Relaxed structures: Fm-3m Ag(111) on Fm-3m CaF2(111)

7 cells of Ag(111) on 4 of CaF2(111), with [3-1-2] along [10-1]; the film is strained by +0.5% and +0.5% in the plane and −0.2% along its normal. The learned potential PET-MAD placed the film on the substrate, for up to three pairs of terminations. DFT then relaxed up to 6 Å on each side of the interface, with the rest of the substrate held and the rest of the film rigid, and the same atoms of each slab alone.

The strained slab of Fm-3m Ag(111) alone (Ag35), relaxed in r2SCAN+rVV10:
35
Lattice="7.6747 0 0 -3.8374 6.6465 0 0 0 22.4" pbc="T T F"
Ag 2.927 0.929 6.51
Ag 5.669 1.878 6.513
Ag 0.735 2.831 6.514
Ag 3.476 3.777 6.512
Ag -1.461 4.727 6.513
Ag 1.284 5.678 6.508
Ag -3.652 6.628 6.514
Ag 6.213 0.296 8.864
Ag 1.282 1.245 8.864
Ag 4.021 2.196 8.86
Ag -0.91 3.142 8.861
Ag 1.83 4.093 8.862
Ag 4.572 5.044 8.864
Ag -0.361 5.992 8.86
Ag 4.572 0.615 11.199
Ag -0.362 1.565 11.199
Ag 2.379 2.514 11.199
Ag 5.12 3.464 11.199
Ag 0.186 4.413 11.199
Ag 2.927 5.363 11.199
Ag -2.006 6.312 11.199
Ag 2.931 0.931 13.541
Ag 5.672 1.88 13.541
Ag 0.738 2.83 13.541
Ag 3.479 3.779 13.541
Ag -1.454 4.729 13.541
Ag 1.287 5.678 13.541
Ag -3.647 6.628 13.541
Ag 6.218 0.299 15.893
Ag 1.284 1.249 15.893
Ag 4.025 2.198 15.893
Ag -0.908 3.148 15.893
Ag 1.833 4.097 15.893
Ag 4.574 5.047 15.893
Ag -0.36 5.996 15.893
